Relaxed structures: Hf3Sc on amorphous HfSiO4

The learned potential PET-MAD made the oxide and the electrode by melting and quenching. DFT then relaxed the atoms toward forces of 0.1 eV/Å.

A periodic stack of oxide and electrode (Hf59O76Sc13Si19), relaxed in r2SCAN:
167
Lattice="10.5 0 0 0 10.5 0 0 0 26.1247" pbc="T T T"
O 5.071 3.338 0.083
O 6.982 5.063 0.127
O 3.041 5.294 0.07
Si 6.105 6.444 0.101
Si 3.497 3.727 0.213
Si 6.687 3.468 0.268
O 3.049 8.057 0.261
Si 2.614 9.627 0.25
O 6.944 7.744 0.496
O 10.358 6.161 0.826
Si 10.079 10.11 0.844
O 6.341 0.031 0.857
Si 3.357 6.606 0.982
O 1.212 9.8 1.144
O 3.582 0.095 1.158
O 4.94 6.424 1.274
O 9.224 8.925 1.464
O 7.394 2.978 1.622
O 3.148 3.233 1.725
O 0.071 3.473 1.731
O 10.048 0.929 1.803
Si 5.049 0.215 1.9
Hf 7.332 8.956 2.023
O 2.445 6.465 2.305
Hf 0.301 5.223 2.519
Hf 9.023 2.606 2.644
O 5.193 9.299 2.736
O 5.13 1.402 2.939
Hf 1.254 0.654 3.034
O 7.896 0.118 3.166
Si 3.059 3.288 3.323
O 1.904 4.349 3.685
O 9.233 4.475 3.656
O 7.019 7.858 3.66
O 2.706 1.796 3.872
O 10.495 1.792 4.213
O 4.347 3.629 4.3
O 0.633 6.517 4.302
O 4.778 6.505 4.349
O 1.138 9.811 4.263
Hf 2.75 6.21 4.362
O 7.879 2.33 4.458
Si 7.711 0.686 4.642
Hf 4.941 8.604 4.651
O 2.972 8.084 4.881
Hf 4.694 1.566 5.017
Si 7.452 7.29 5.099
O 7.183 5.692 5.198
O 3.816 10.294 5.231
O 6.281 0.292 5.274
O 8.971 7.674 5.34
Hf 8.428 4.066 5.608
O 8.923 0.24 5.658
Hf 5.259 4.967 5.717
Si 10.336 6.871 5.662
Si 10.153 1.316 5.753
O 3.186 5.355 6.131
O 6.385 8.073 6.062
Hf 2.139 9.463 6.109
O 9.919 5.488 6.425
O 0.933 0.696 6.54
O 0.695 7.97 6.5
O 9.528 2.579 6.583
O 4.421 1.909 7.014
Hf 3.359 5.812 8.121
Hf 5.749 7.802 8.127
Sc 8.146 2.368 8.274
Sc 10.341 8.733 8.279
Hf 5.108 0.372 8.425
Sc 1.595 1.139 8.534
Hf 6.535 5.008 8.548
Hf 9.644 5.083 8.551
Hf 4.412 3.114 8.854
Hf 3.084 8.808 9.429
Hf 8.047 7.203 10.133
Hf 8.3 10.155 10.07
Hf 0.632 6.855 10.283
Hf 1.98 4.122 10.359
Hf 4.867 6.399 10.722
Hf 3.445 1.093 10.785
Sc 9.93 2.188 10.757
Hf 5.71 9.231 10.875
Hf 6.457 1.733 10.973
Hf 7.827 4.432 11.023
Hf 0.71 9.891 11.2
Hf 4.513 3.946 12.542
Sc 10.38 4.769 12.536
Hf 2.316 6.47 12.458
Hf 3.42 9.309 12.739
Hf 8.743 0.433 12.93
Sc 1.788 2.144 12.912
Hf 9.612 7.914 12.856
Hf 6.955 6.151 13.079
Hf 4.945 1.199 13.83
Hf 7.391 3.348 13.86
Hf 6.535 8.896 13.903
Sc 0.974 10.215 14.446
Hf 4.388 6.472 14.493
Hf 2.196 4.572 14.87
Sc 9.483 5.666 15.154
Hf 10.206 2.487 15.268
Hf 1.417 7.458 15.335
Sc 7.506 0.913 15.578
Hf 9.057 8.838 15.559
Hf 4.975 3.754 15.718
Hf 4.061 9.27 15.654
Hf 2.592 1.648 15.862
Sc 6.822 6.368 16.354
Hf 7.992 3.438 17.036
Hf 4.988 1.219 17.2
Hf 3.249 6.335 17.231
Hf 0.409 4.594 17.402
Sc 6.792 9.193 17.5
Hf 2.037 9.6 17.463
Sc 9.897 0.634 17.743
Sc 10.132 7.735 17.987
Hf 2.849 3.212 18.456
O 9.152 4.144 18.837
Si 8.002 5.556 18.835
O 9.196 6.652 19.549
O 9.844 1.325 19.673
O 1.818 2.201 20.051
O 6.979 5.21 20.087
Hf 10.493 3.337 20.286
O 3.805 3.605 20.492
O 7.626 0.272 20.723
Si 9.109 0.847 21.047
O 6.014 2.331 21.009
Si 9.761 6.493 21.117
O 0.778 7.075 21.248
Si 2.734 2.685 21.32
Hf 5.737 4.288 21.272
O 9.774 4.917 21.424
Si 6.41 0.908 21.613
O 9.084 2.379 21.7
O 5.218 10.342 21.756
O 1.559 3.615 22.015
O 8.825 7.473 22.003
O 9.852 10.364 22.056
O 3.213 1.613 22.415
O 4.537 5.521 22.402
O 1.871 9.51 22.527
O 6.34 7.421 22.632
O 6.972 4.218 22.848
Hf 1.74 7.47 22.906
O 7.122 1.259 23.097
Hf 3.726 10.236 23.061
Si 7.806 7.736 23.244
O 3.779 7.927 23.163
Si 4.993 6.803 23.259
Hf 8.323 3.09 23.487
Hf 0.362 10.303 23.748
O 0.241 1.815 23.847
O 7.715 9.218 23.905
Hf 1.145 3.566 23.983
O 1.302 5.73 23.953
O 0.336 8.11 24.205
O 8.29 6.726 24.408
O 9.747 4.258 24.464
O 5.046 10.426 24.545
O 5.286 6.507 24.828
Hf 6.882 0.223 24.86
O 2.306 10.199 24.908
Hf 10.092 6.281 25.029
O 2.595 3.024 25.215
O 7.359 2.46 25.255
O 9.67 10.424 25.462

A periodic stack of oxide and electrode (Hf59O76Sc13Si19), relaxed in r2SCAN:
167
Lattice="10.5 0 0 0 10.5 0 0 0 26.1948" pbc="T T T"
Si 2.371 7.226 0.005
Si 4.867 5.725 0.052
O 9.364 8.282 0.268
O 4.519 0.087 0.373
O 9.741 0.574 0.404
O 6.684 1.352 0.367
Hf 6.361 3.381 0.458
O 5.559 7.066 0.522
O 2.379 8.651 0.909
O 6.72 9.334 0.979
Si 5.907 0.216 1.23
Hf 2.655 0.362 1.192
O 4.654 4.535 1.168
O 9.52 6.126 1.51
O 2.696 6.318 1.531
O 0.776 4.032 1.717
Si 6.117 7.994 1.7
O 3.101 2.179 1.783
Si 9.804 0.798 2.004
Hf 2.677 4.106 2
O 7.141 4.151 2.372
O 0.895 0.583 2.466
O 9.278 2.24 2.478
Hf 9.5 4.22 2.489
O 7.322 7.376 2.52
Hf 9.124 8.085 2.548
O 4.86 8.421 2.608
O 9.029 10.038 2.655
O 5.735 0.555 2.773
Hf 2.822 7.828 2.858
O 3.016 9.922 3.16
O 0.831 8.026 3.365
O 5.449 5.841 3.762
O 2.634 4.4 3.932
Si 6.393 4.487 3.853
O 10.051 4.963 4.224
O 5.445 3.228 4.285
Hf 4.97 10.005 4.274
Hf 1.737 0.456 4.438
O 9.138 8.018 4.545
O 3.497 7.286 4.646
O 1.254 2.302 4.72
Si 0.191 8.124 4.896
O 7.454 4.785 5.014
Si 5.061 6.893 4.962
O 5.783 8.359 5.118
O 3.569 0.769 5.157
Si 2.095 3.589 5.211
O 6.071 0.558 5.619
O 0.777 9.515 5.559
Si 10.399 5.396 5.741
O 0.616 6.874 5.815
Hf 5.043 2.274 5.96
O 1.1 4.394 6.245
O 3.241 3.22 6.302
O 5.405 6.172 6.398
O 9.29 5.377 6.906
O 6.312 3.325 7.094
Hf 7.217 5.174 7.053
Sc 6.562 9.995 7.333
Sc 0.667 9.414 7.829
Hf 5.056 7.492 8.087
Sc 2.111 3.485 8.173
Sc 9.985 6.014 8.906
Hf 8.888 0.643 9.111
Hf 6.495 2.778 9.142
Hf 3.567 10.019 9.242
Hf 7.857 8.262 9.338
Hf 2.424 7.208 9.481
Hf 4.317 5.021 9.704
Hf 1.042 1.263 10.096
Sc 7.144 5.569 10.433
Hf 9.278 3.387 10.534
Hf 6.243 0.099 10.638
Hf 0.178 8.906 10.768
Hf 3.88 2.324 10.86
Hf 5.052 7.83 10.997
Hf 1.643 4.407 11.078
Hf 9.036 0.818 12.127
Hf 9.898 6.186 12.109
Hf 6.651 2.936 12.223
Hf 7.888 8.483 12.309
Sc 3.263 10.09 12.438
Hf 2.241 7.176 12.521
Hf 4.34 5.031 12.662
Hf 1.353 1.967 13.019
Hf 9.411 3.491 13.587
Sc 6.374 0.29 13.799
Hf 7.331 5.757 13.774
Hf 0.266 9.254 13.893
Hf 4.127 2.409 14.085
Hf 5.121 7.896 14.055
Hf 1.793 4.569 14.587
Hf 10.104 6.486 15.208
Hf 7.871 8.508 15.322
Hf 2.42 7.681 15.437
Hf 9.002 0.864 15.48
Sc 6.969 3.141 15.469
Hf 4.777 5.274 15.591
Hf 3.889 10.322 15.592
Hf 1.238 1.021 15.843
Hf 9.962 3.652 16.571
Hf 7.584 5.949 16.821
Hf 6.561 0.244 16.947
Hf 0.032 8.944 16.901
Si 4.808 2.305 16.966
Sc 4.861 7.947 17.232
Hf 2.353 3.07 17.529
Hf 1.651 5.827 17.474
Sc 4.621 4.88 18.458
Sc 3.434 0.308 18.582
Sc 7.233 2.964 18.557
Sc 10.498 1.398 18.735
O 2.027 1.857 19.305
O 5.676 3.775 19.673
Si 3.402 7.08 19.661
O 3.747 8.75 19.756
O 4.619 0.895 20.414
O 7.455 2.254 20.547
O 2.01 6.671 20.497
O 4.682 6.417 20.626
O 10.306 1.749 20.923
Hf 5.464 2.565 21.219
Hf 1.785 2.164 21.333
O 1.51 4.138 21.352
Hf 4.27 9.734 21.483
O 2.332 0.163 21.664
Si 1.462 5.693 21.686
Si 5.567 6.02 21.941
O 7.156 6.132 21.851
Hf 8.624 1.737 22.038
O 6.082 9.04 21.987
O 8.418 10.287 22.023
O 10.486 6.151 22.143
O 5.333 4.448 22.323
O 3.643 2.681 22.425
O 2.929 8.418 22.415
Si 7.477 9.21 22.77
O 6.41 1.684 22.853
O 2.523 5.85 22.996
Hf 8.77 6.01 23.036
O 4.876 6.808 23.247
O 8.82 3.749 23.256
O 8.397 7.99 23.276
O 1.249 1.662 23.358
Si 3.306 7.23 23.455
Hf 2.037 10.107 23.584
O 4.138 10.459 23.612
Hf 4.091 3.958 23.927
O 0.221 9.572 24.12
O 8.814 1.43 24.216
O 7.153 9.862 24.315
Hf 5.668 0.8 24.463
Si 9.063 2.979 24.696
O 2.735 8.108 24.741
Si 1.419 2.302 24.842
O 2.518 3.448 25.005
O 9.041 5.99 25.008
O 5.072 2.613 25.089
Hf 9.147 9.929 25.137
O 5.8 4.917 25.21
O 0.062 3.034 25.288
O 3.482 6.035 25.458
O 1.925 0.886 25.565
O 8.139 3.529 25.905
O 0.895 6.672 25.858
Si 9.823 6.711 26.191

A periodic stack of oxide and electrode (Hf59O76Sc13Si19), relaxed in r2SCAN:
167
Lattice="10.5 0 0 0 10.5 0 0 0 26.0084" pbc="T T T"
O 9.522 3.683 0.072
Hf 1.912 9.219 0.124
O 4.114 9.946 0.141
Si 8.972 9.001 0.382
O 2.134 3.371 0.524
O 8.702 0.102 0.648
O 1.654 0.529 0.749
Hf 7.79 4.301 0.696
O 5.91 7.57 1.023
O 4.54 1.859 1.066
Hf 0.333 4.586 1.186
O 2.985 7.835 1.372
O 7.358 2.295 1.651
O 8.723 8.196 1.743
Si 7.821 0.712 1.846
Hf 2.36 1.927 1.888
O 5.963 4.643 1.902
Hf 4.936 9.095 1.929
O 8.954 5.304 1.979
O 6.421 10.422 2.095
O 0.775 6.421 2.256
O 0.688 3.054 2.564
Si 2.071 7.328 2.644
Hf 5.545 2.777 2.694
O 3.496 10.373 2.819
O 1.355 8.803 2.975
O 8.745 0.644 3.22
O 3.585 3.138 3.164
Hf 9.41 7.054 3.198
Hf 5.825 6.125 3.43
O 5.044 8.026 3.595
O 1.496 0.945 3.74
Si 2.206 9.979 3.718
O 2.853 6.704 3.888
O 7.509 6.832 4.039
O 8.851 3.342 4.208
O 6.301 4.188 4.285
O 9.52 8.755 4.338
O 5.347 1.739 4.429
Hf 0.056 2.372 4.394
Si 8.893 10.19 4.563
O 10.04 6.054 4.862
Si 7.601 3.704 5.129
Hf 3.548 2.652 5.174
O 2.546 9.422 5.194
O 7.419 9.929 5.222
O 1.558 3.237 5.381
O 9.801 0.72 5.498
O 5.351 6.391 5.506
Hf 3.672 7.654 5.605
Hf 6.863 7.904 5.937
O 7.211 2.471 6.107
Hf 6.018 0.661 6.21
O 8.09 4.826 6.239
O 5.213 9.132 6.193
Si 9.362 5.928 6.286
O 3.908 1.148 6.463
O 3.848 3.845 6.684
O 2.623 6.283 6.759
O 8.617 7.269 6.895
Sc 2.466 10.286 7.102
Hf 1.764 4.414 7.246
O 10.421 5.37 7.347
Sc 4.793 5.566 7.612
Hf 9.835 0.965 7.715
Hf 7.834 3.179 8.064
Sc 4.094 2.246 8.349
Hf 5.128 8.685 8.375
Hf 2.437 7.349 8.609
Hf 9.111 8.831 8.764
Hf 7.301 6.479 9.056
Hf 6.839 0.677 9.239
Hf 10.109 4.99 9.476
Hf 1.225 2.464 9.66
Sc 1.312 10.041 9.79
Hf 5.917 3.847 10.077
Hf 2.444 5.061 10.395
Hf 4.272 10.462 10.611
Hf 4.918 6.649 10.666
Hf 9.37 0.71 10.803
Sc 0.141 7.423 11.037
Hf 7.01 8.978 11.052
Hf 8.354 3.398 11.516
Hf 3.566 2.6 11.651
Hf 2.808 8.358 11.872
Hf 7.969 6.274 12.099
Hf 6.525 1.275 12.29
Hf 0.574 3.756 12.335
Hf 1.407 0.753 12.782
Sc 5.727 4.412 12.879
Hf 9.37 9.318 13.124
Hf 5.489 8.093 13.356
Hf 3.174 6.035 13.461
Hf 4.111 0.327 13.821
Hf 0.208 6.309 13.92
Hf 9.527 1.734 14.234
Hf 2.789 3.227 14.392
Hf 8.23 4.386 14.634
Hf 1.787 8.765 14.774
Hf 7.972 7.33 15.012
Hf 7.057 10.469 15.095
Sc 5.751 2.632 15.341
Hf 5.491 5.725 15.408
Hf 1.856 1.011 15.927
Hf 0.399 4.021 15.959
Hf 4.573 8.571 15.995
Sc 9.764 9.909 16.163
Hf 2.413 6.277 16.282
Hf 10.197 6.905 16.817
Sc 8.361 2.266 17.079
Sc 3.355 3.419 17.421
Hf 7.619 5.559 17.523
Sc 4.891 0.616 17.612
Sc 7.224 8.591 17.615
Sc 2.071 9.016 17.788
O 0.736 4.218 18.932
Si 9.95 5.3 18.975
O 8.553 4.093 19.065
O 7.351 7.006 19.129
O 7.758 9.65 19.359
O 3.189 3.63 19.502
O 5.659 0.754 19.724
O 8.07 1.767 19.974
O 6.151 3.671 19.978
Si 1.847 4.33 20.096
Si 7.183 0.422 20.178
Hf 4.667 2.488 20.337
Si 7.711 3.352 20.254
O 2.32 5.822 20.505
O 9.886 5.571 20.645
Hf 7.595 8.097 20.725
O 2.217 8.351 21.291
O 1.209 3.538 21.354
O 7.296 10.229 21.679
O 8.015 3.701 21.789
Si 2.293 6.808 21.78
O 6.022 7.606 21.768
O 9.193 7.76 21.788
Si 9.886 6.323 22.074
O 5.795 2.019 22.218
O 3.624 3.241 22.152
O 1.936 1.206 22.303
Si 2.055 2.794 22.497
Hf 2.596 9.861 22.511
O 0.924 6.452 22.618
O 3.69 6.588 22.64
O 4.516 9.899 22.633
O 6.049 5.247 22.831
Si 5.288 6.765 22.908
Si 7.621 4.571 23.106
Hf 6.059 0.349 23.19
O 8.87 5.594 23.176
Hf 5.016 3.402 23.69
O 1.655 3.357 23.941
O 2.154 9.196 24.212
O 7.067 3.579 24.294
O 5.603 7.396 24.365
O 4.293 1.677 24.458
O 3.835 4.514 24.796
O 6.302 0.518 25.187
Si 2.273 4.258 25.157
O 7.828 8.465 25.327
O 1.322 5.463 25.627
O 7.344 5.87 25.608
Si 6.68 7.327 25.613
Si 4.824 0.865 25.79
O 0.001 8.787 25.942
